Relaxed structures: HfZr3Ni2Ge2Si2

Hydrostatic pressure was applied to HfZr3Ni2Ge2Si2. The atoms and the lattice relaxed at each pressure.

HfZr3Ni2Ge2Si2 (Cm), at 2.5 GPa, relaxed in r2SCAN (VASP):
{"group": "Cm", "cell": {"a": 9.788, "b": 3.88, "c": 9.541, "beta": 118.04}, "sites": [["Ge", "2a", 0.0235, 0.5, 0.3809], ["Ge", "2a", 0.4764, 0, 0.6208], ["Hf", "2a", 0.1892, 0, 0.6077], ["Ni", "2a", 0.2221, 0.5, 0.8562], ["Ni", "2a", 0.2781, 0, 0.1415], ["Si", "2a", 0.1455, 0.5, 0.0638], ["Si", "2a", 0.3544, 0, 0.9351], ["Zr", "2a", 0.001, 0, 0.1717], ["Zr", "2a", 0.3113, 0.5, 0.3941], ["Zr", "2a", 0.4986, 0.5, 0.8282]]}

HfZr3Ni2Ge2Si2 (Cm), at 2.5 GPa, relaxed in PBEsol (Quantum ESPRESSO):
{"group": "Cm", "cell": {"a": 9.735, "b": 3.856, "c": 9.47, "beta": 117.9}, "sites": [["Ge", "2a", 0.0243, 0.5, 0.3809], ["Ge", "2a", 0.4751, 0, 0.6201], ["Hf", "2a", 0.189, 0, 0.6079], ["Ni", "2a", 0.2213, 0.5, 0.8553], ["Ni", "2a", 0.2789, 0, 0.1427], ["Si", "2a", 0.1455, 0.5, 0.0636], ["Si", "2a", 0.3547, 0, 0.9359], ["Zr", "2a", 0.0017, 0, 0.172], ["Zr", "2a", 0.3114, 0.5, 0.3936], ["Zr", "2a", 0.4982, 0.5, 0.8279]]}

HfZr3Ni2Ge2Si2 (Cm), at 5 GPa, relaxed in r2SCAN (VASP):
{"group": "Cm", "cell": {"a": 9.747, "b": 3.861, "c": 9.491, "beta": 118.03}, "sites": [["Ge", "2a", 0.0234, 0.5, 0.381], ["Ge", "2a", 0.4765, 0, 0.6206], ["Hf", "2a", 0.1894, 0, 0.6076], ["Ni", "2a", 0.222, 0.5, 0.8566], ["Ni", "2a", 0.2782, 0, 0.1412], ["Si", "2a", 0.1451, 0.5, 0.0639], ["Si", "2a", 0.3548, 0, 0.9351], ["Zr", "2a", 0.0014, 0, 0.1721], ["Zr", "2a", 0.311, 0.5, 0.3941], ["Zr", "2a", 0.4983, 0.5, 0.8278]]}

HfZr3Ni2Ge2Si2 (Cm), at 5 GPa, relaxed in PBEsol (Quantum ESPRESSO):
{"group": "Cm", "cell": {"a": 9.693, "b": 3.838, "c": 9.422, "beta": 117.89}, "sites": [["Ge", "2a", 0.0243, 0.5, 0.3811], ["Ge", "2a", 0.4752, 0, 0.6199], ["Hf", "2a", 0.1891, 0, 0.6079], ["Ni", "2a", 0.2212, 0.5, 0.8555], ["Ni", "2a", 0.279, 0, 0.1426], ["Si", "2a", 0.1451, 0.5, 0.0636], ["Si", "2a", 0.355, 0, 0.9359], ["Zr", "2a", 0.0021, 0, 0.1724], ["Zr", "2a", 0.3112, 0.5, 0.3936], ["Zr", "2a", 0.4979, 0.5, 0.8276]]}

HfZr3Ni2Ge2Si2 (Cm), at 10 GPa, relaxed in r2SCAN (VASP):
{"group": "Cm", "cell": {"a": 9.674, "b": 3.827, "c": 9.4, "beta": 118.02}, "sites": [["Ge", "2a", 0.0231, 0.5, 0.3813], ["Ge", "2a", 0.4768, 0, 0.6202], ["Hf", "2a", 0.1897, 0, 0.6074], ["Ni", "2a", 0.2218, 0.5, 0.8575], ["Ni", "2a", 0.2784, 0, 0.1405], ["Si", "2a", 0.1443, 0.5, 0.064], ["Si", "2a", 0.3556, 0, 0.935], ["Zr", "2a", 0.0021, 0, 0.1728], ["Zr", "2a", 0.3106, 0.5, 0.3941], ["Zr", "2a", 0.4976, 0.5, 0.8272]]}

HfZr3Ni2Ge2Si2 (Cm), at 10 GPa, relaxed in PBEsol (Quantum ESPRESSO):
{"group": "Cm", "cell": {"a": 9.617, "b": 3.804, "c": 9.336, "beta": 117.87}, "sites": [["Ge", "2a", 0.0243, 0.5, 0.3814], ["Ge", "2a", 0.4752, 0, 0.6196], ["Hf", "2a", 0.1893, 0, 0.6078], ["Ni", "2a", 0.221, 0.5, 0.8559], ["Ni", "2a", 0.2792, 0, 0.1423], ["Si", "2a", 0.1446, 0.5, 0.0635], ["Si", "2a", 0.3556, 0, 0.9359], ["Zr", "2a", 0.0026, 0, 0.173], ["Zr", "2a", 0.3109, 0.5, 0.3935], ["Zr", "2a", 0.4973, 0.5, 0.8271]]}
